In3GaS2Se4 (P1)

This crystal was built from Ga2SSe2 (Imm2; itself a constructed crystal) by replacing 75% of the Ga by In in an ordered pattern.

How was it computed?
Structure relaxed by HSE06 in our DFT code. Also run on that structure: r2SCAN+SOC (our DFT code). Relaxed separately: r2SCAN (our DFT code).

Computing times, on virtual CPUs of a shared AMD EPYC server
Method | k-points | One run
HSE06 (our DFT code) | 3×3×3 | 97 s on 2 CPUs
r2SCAN (our DFT code) | 5×5×5 | 4.1 min on 1 CPU
r2SCAN+SOC (our DFT code) | 5×5×5 | 3.2 min on 4 CPUs
One run is the wall time to compute the 10-atom cell from scratch, at fixed geometry with those k-points, plus any analysis of its bands, orbitals and charges, which differs between methods. Semilocal runs correct the energies, forces and stresses of HSE06 (our DFT code) for a coarse k-mesh, and a single run's time leaves them out.

The formation energy's elemental references include the S8 molecule. The HSE06 k-mesh is coarse, which can put its gap about 0.05 eV off.

Where are the atoms?
The crystal is triclinic (P1). Its primitive cell in extended XYZ format, in Å:
10
Lattice="2.016 -6.0208 2.9042 -2.0317 -6.0199 -2.8914 4.0422 0.0116 -5.7919" pbc="T T T"
S 1.988 -5.951 1.44
S 2.051 -6.186 -4.232
Ga 2.008 -7.936 -2.874
In -0.004 -1.839 -0.02
In -0.004 -10.076 0.018
In 2.009 -4.188 -2.879
Se 2.011 -10.064 -4.09
Se -0.014 -4.166 -1.206
Se 0.087 -7.835 -1.328
Se 1.916 -1.926 -4.221

What does the calculation predict?
Property | HSE06 | r2SCAN | r2SCAN+SOC
Band gap (eV) | 1.91 | 1.32 | 1.34
Formation energy (eV/atom) | −0.660 | −0.705 | n/a
Volume per atom (Å³) | 28.22 | 27.82 | n/a
Harmonic-mean electron mass (m_e) | n/a | 0.177 | n/a

In HSE06 the gap is nearly direct in this ordered cell. Local-orbital LDA in the program GPAW disagrees on the band gap, giving 0.66 eV. PBEsol in our DFT code disagrees on the band gap, giving 0.78 eV.

What is known of its stability?
At 0 K, HSE06 finds no imaginary vibration at the zone centre.